Relaxed point defects in CaB2C4 (Amm2)

Each is one defect in a periodic cell, named by the atoms that it adds and removes. Nearby atoms may have rearranged, and its site needn't be the most stable one. Unless it was free, the lattice is the bulk crystal's, which may come from another functional.

One C vacancy (B24C47Ca12, charge +1, atomic moments summing to 0.4 μB), loosely relaxed in r2SCAN+rVV10:
83
Lattice="-4.3678 0 9.114 -4.3678 7.9188 -4.557 -4.3678 -7.9188 -4.557" pbc="T T T"
C -6.554 -0.147 -6.163
B -6.547 -2.657 -6.066
B -6.548 2.665 -6.017
C -6.55 -3.964 -5.254
C -6.554 -1.259 -5.337
C -6.551 3.949 -5.221
Ca -8.719 0.055 -4.687
C -6.556 -3.955 -3.797
B -6.553 -1.337 -3.784
C -6.555 3.997 -3.768
B -6.545 1.391 -3.677
C -6.553 -5.211 -3.056
C -6.559 -2.685 -3.063
C -6.559 2.739 -3.052
C -10.903 0.006 -2.971
C -6.545 0.022 -3.03
C -6.548 5.242 -3.042
Ca -4.383 -3.945 -2.356
Ca -4.367 3.942 -2.366
B -6.554 -5.284 -1.492
B -6.554 -2.618 -1.5
B -2.184 -2.633 -1.494
C -10.914 0.002 -1.516
C -6.541 0.018 -1.534
C -2.194 -0.008 -1.516
B -6.552 2.631 -1.48
B -2.187 2.618 -1.498
B -6.54 5.306 -1.483
C -6.558 -6.648 -0.774
C -10.917 -1.259 -0.782
C -2.19 -1.268 -0.767
C -6.544 -1.247 -0.799
C -10.916 1.26 -0.764
C -6.547 1.266 -0.783
C -2.189 1.256 -0.775
C -6.536 6.669 -0.772
C -6.55 -3.95 -0.698
C -6.543 3.968 -0.697
Ca -8.729 -0.009 -0.105
Ca -4.362 0.004 -0.056
B -6.546 -6.579 0.788
C -6.548 -3.957 0.764
B -10.918 -1.361 0.761
B -6.553 -1.33 0.778
B -2.179 -1.32 0.794
B -10.915 1.326 0.778
B -6.55 1.333 0.787
B -2.183 1.342 0.787
C -6.541 3.963 0.763
B -6.528 6.593 0.788
C -6.542 -5.216 1.508
C -10.916 -2.704 1.5
C -6.557 -2.698 1.504
C -6.547 2.699 1.499
C -6.537 5.225 1.501
C -10.916 -0.002 1.573
C -6.553 -0.003 1.579
C -2.177 0.011 1.583
C -10.918 2.658 1.562
Ca -8.73 -3.991 2.19
Ca -4.371 -3.937 2.216
Ca -8.72 3.964 2.199
Ca -4.364 3.956 2.205
C -6.547 -0.005 3.041
C -2.184 0.01 3.044
B -6.543 -5.296 3.071
B -6.562 -2.637 3.075
B -6.542 2.623 3.062
B -6.543 5.291 3.061
C -6.562 -1.27 3.782
C -6.543 1.257 3.778
C -6.554 -3.977 3.885
C -6.547 3.958 3.858
Ca -8.757 0.043 4.423
Ca -4.36 -0.016 4.492
B -6.567 -1.34 5.343
B -6.553 1.324 5.339
C -6.549 3.947 5.314
C -6.552 -3.976 5.351
C -6.555 -2.711 6.072
C -6.565 -0.009 6.14
C -6.552 2.691 6.058
Ca -4.374 0 9.016

B in place of one C atom (B25C47Ca12, charge +5), loosely relaxed in r2SCAN+rVV10:
84
Lattice="-4.3678 0 9.114 -4.3678 7.9188 -4.557 -4.3678 -7.9188 -4.557" pbc="T T T"
B -6.572 1.253 -6.573
C -6.572 -0.225 -6.169
B -6.547 -2.687 -6.077
B -6.55 2.797 -6.065
C -6.568 -1.303 -5.326
C -6.549 -3.968 -5.249
C -6.55 4.007 -5.23
Ca -8.747 0.05 -4.596
C -6.562 -3.97 -3.797
B -6.573 -1.363 -3.759
C -6.561 4.033 -3.782
B -6.568 1.383 -3.312
C -6.536 -5.215 -3.057
C -6.586 -2.699 -3.055
C -6.575 2.775 -3.072
C -6.553 5.251 -3.051
C -10.911 -0.001 -2.982
C -6.556 -0.035 -2.967
Ca -4.429 -3.875 -2.334
Ca -4.379 3.955 -2.298
B -6.537 -5.293 -1.488
B -6.581 -2.635 -1.482
B -2.2 -2.589 -1.511
C -10.921 -0.02 -1.545
C -6.531 -0.03 -1.473
C -2.241 0.016 -1.526
B -6.577 2.612 -1.463
B -2.2 2.62 -1.509
B -6.548 5.304 -1.482
C -6.531 -6.655 -0.781
C -10.936 -1.269 -0.816
C -6.53 -1.283 -0.764
C -2.231 -1.247 -0.769
C -6.563 1.242 -0.766
C -10.919 1.253 -0.789
C -2.214 1.268 -0.773
C -6.527 6.663 -0.78
C -6.559 -3.964 -0.692
C -6.562 3.963 -0.706
Ca -8.71 -0.09 -0.145
Ca -4.382 0.038 0.024
B -10.944 -1.419 0.689
B -10.923 1.323 0.709
B -6.547 -6.578 0.781
C -6.551 -3.962 0.762
B -6.561 -1.34 0.804
B -2.186 -1.307 0.782
B -6.595 1.326 0.792
B -2.165 1.342 0.786
C -6.546 3.947 0.754
B -6.536 6.58 0.777
C -6.538 -5.223 1.505
C -10.938 -2.708 1.492
C -6.575 -2.712 1.508
C -10.931 -0.068 1.528
C -10.934 2.687 1.533
C -6.582 2.693 1.496
C -6.523 5.216 1.487
C -6.597 -0.01 1.587
C -2.152 0.013 1.581
Ca -8.739 -4.007 2.155
Ca -4.395 -3.896 2.234
Ca -4.377 3.898 2.214
Ca -8.696 4.041 2.167
B -6.549 -5.292 3.049
C -6.597 -0.001 3.039
C -2.156 0.007 3.035
B -6.586 2.618 3.05
B -6.534 5.265 3.037
B -6.597 -2.616 3.054
C -6.604 -1.265 3.79
C -6.588 1.258 3.782
C -6.572 -3.971 3.865
C -6.568 3.952 3.852
Ca -4.369 0.009 4.448
Ca -8.763 0.081 4.51
C -6.576 -3.893 5.284
B -6.588 -1.311 5.33
B -6.573 1.329 5.329
C -6.578 3.932 5.298
C -6.576 -2.691 6.063
C -6.59 0.005 6.143
C -6.583 2.695 6.059
Ca -4.422 -0.026 8.919

B in place of one C atom (B25C47Ca12, charge +2, atomic moments summing to 0.6 μB), loosely relaxed in r2SCAN+rVV10:
84
Lattice="-4.3678 0 9.114 -4.3678 7.9188 -4.557 -4.3678 -7.9188 -4.557" pbc="T T T"
B -6.528 -2.651 -6.079
C -6.661 -0.056 -6.15
B -6.426 2.762 -6.072
C -6.573 -1.292 -5.351
B -6.682 1.211 -5.353
C -6.527 -3.968 -5.258
C -6.488 3.991 -5.225
Ca -8.803 -0.126 -4.543
C -6.538 -3.955 -3.805
B -6.555 -1.327 -3.787
C -6.542 4.002 -3.774
B -6.661 1.4 -3.708
C -6.532 -5.214 -3.06
C -6.542 -2.688 -3.067
C -10.958 0.002 -2.973
C -6.562 0.001 -2.983
C -6.58 2.726 -3.025
C -6.544 5.241 -3.046
Ca -4.359 -3.984 -2.325
Ca -4.357 3.946 -2.326
B -6.536 -5.287 -1.492
B -6.531 -2.618 -1.497
B -2.168 -2.601 -1.508
C -10.921 -0.005 -1.521
C -6.537 0.016 -1.514
C -2.205 0.009 -1.521
B -6.551 2.648 -1.467
B -2.17 2.625 -1.506
B -6.56 5.304 -1.482
C -6.555 -6.652 -0.779
C -10.897 -1.273 -0.797
C -6.527 -1.257 -0.784
C -2.19 -1.252 -0.765
C -10.904 1.258 -0.774
C -6.548 1.269 -0.778
C -2.186 1.265 -0.775
C -6.593 6.662 -0.776
C -6.528 -3.954 -0.698
C -6.535 3.972 -0.688
Ca -8.719 -0.024 -0.075
Ca -4.368 0.018 -0.037
B -10.912 -1.356 0.742
B -6.564 -6.581 0.787
C -6.538 -3.957 0.762
B -6.542 -1.331 0.785
B -2.175 -1.311 0.787
B -10.908 1.316 0.767
B -6.547 1.334 0.789
B -2.17 1.339 0.782
C -6.51 3.963 0.764
B -6.594 6.588 0.788
C -6.541 -5.219 1.503
C -10.919 -2.711 1.487
C -6.549 -2.698 1.502
C -10.967 -0.045 1.534
C -10.851 2.68 1.519
C -6.52 2.699 1.498
C -6.514 5.224 1.497
C -6.559 -0.001 1.582
C -2.178 0.012 1.585
Ca -8.67 4.023 2.149
Ca -8.723 -3.979 2.182
Ca -4.377 -3.943 2.225
Ca -4.347 3.948 2.227
C -6.569 -0.002 3.041
C -2.2 0.01 3.041
B -6.543 -5.292 3.063
B -6.56 -2.628 3.064
B -6.539 2.624 3.056
B -6.515 5.286 3.051
C -6.56 -1.264 3.785
C -6.57 1.26 3.779
C -6.564 -3.966 3.868
C -6.537 3.953 3.853
Ca -8.738 -0.007 4.484
Ca -4.383 0.033 4.473
C -6.554 -3.947 5.32
B -6.552 -1.326 5.338
B -6.563 1.326 5.334
C -6.559 3.946 5.305
C -6.548 -2.699 6.064
C -6.567 0 6.141
C -6.553 2.691 6.055
Ca -4.364 -0.009 9.012

C in place of one B atom (B23C49Ca12, charge +1), loosely relaxed in r2SCAN+rVV10:
84
Lattice="-4.3678 0 9.114 -4.3678 7.9188 -4.557 -4.3678 -7.9188 -4.557" pbc="T T T"
B -6.559 -2.609 -6.065
C -6.559 0.036 -6.093
B -6.564 2.617 -6.074
C -6.562 -1.236 -5.366
C -6.558 -3.945 -5.265
C -6.56 1.278 -5.346
C -6.557 3.959 -5.283
Ca -8.75 0.003 -4.619
C -6.559 -3.947 -3.805
B -6.563 -1.317 -3.792
B -6.561 1.34 -3.78
C -6.557 3.961 -3.815
C -6.554 -5.21 -3.063
C -6.563 -2.683 -3.069
C -6.562 2.705 -3.072
C -6.558 5.225 -3.07
C -10.929 0.021 -2.951
C -6.557 0.01 -2.986
Ca -4.391 -3.929 -2.346
Ca -4.381 3.966 -2.349
B -6.557 -5.286 -1.497
B -6.567 -2.614 -1.501
B -2.194 -2.627 -1.51
C -10.93 0.013 -1.485
C -6.553 0.009 -1.525
C -2.198 0.007 -1.527
B -6.565 2.636 -1.507
B -2.192 2.639 -1.505
B -6.56 5.301 -1.5
C -6.559 -6.65 -0.776
C -6.558 -1.252 -0.783
C -2.198 -1.258 -0.791
C -10.928 -1.249 -0.774
C -6.56 1.273 -0.786
C -2.196 1.271 -0.786
C -6.561 6.668 -0.776
C -6.563 -3.952 -0.702
C -10.928 1.282 -0.719
C -6.565 3.968 -0.705
Ca -8.721 0.018 -0.08
Ca -4.376 0.014 -0.063
B -6.562 -6.578 0.789
C -6.561 -3.955 0.761
B -10.93 -1.301 0.767
B -6.559 -1.327 0.781
B -2.194 -1.33 0.774
C -10.932 1.325 0.769
B -6.563 1.344 0.779
B -2.191 1.342 0.78
C -6.562 3.971 0.754
B -6.56 6.602 0.794
C -6.563 -5.219 1.507
C -10.938 -2.666 1.492
C -6.565 -2.694 1.497
C -10.929 0.065 1.543
C -10.93 2.635 1.465
C -6.567 2.71 1.494
C -6.558 5.234 1.5
C -6.566 0.008 1.576
C -2.185 0.005 1.577
Ca -8.755 -3.939 2.181
Ca -4.372 -3.94 2.185
Ca -8.733 3.984 2.205
Ca -4.374 3.955 2.19
C -6.566 0.006 3.037
C -2.189 0.008 3.039
B -6.564 -5.284 3.068
B -6.56 -2.619 3.055
B -6.563 2.634 3.056
B -6.554 5.304 3.057
C -6.562 -3.962 3.845
C -6.563 -1.26 3.775
C -6.565 1.268 3.774
C -6.559 3.973 3.852
Ca -8.738 0.002 4.493
Ca -4.379 0.012 4.476
C -6.566 -3.994 5.294
B -6.559 -1.348 5.334
B -6.562 1.342 5.335
C -6.569 3.982 5.31
C -6.561 -2.731 6.045
C -6.566 2.716 6.048
C -6.56 -0.002 6.128
Ca -4.404 0.019 9.03
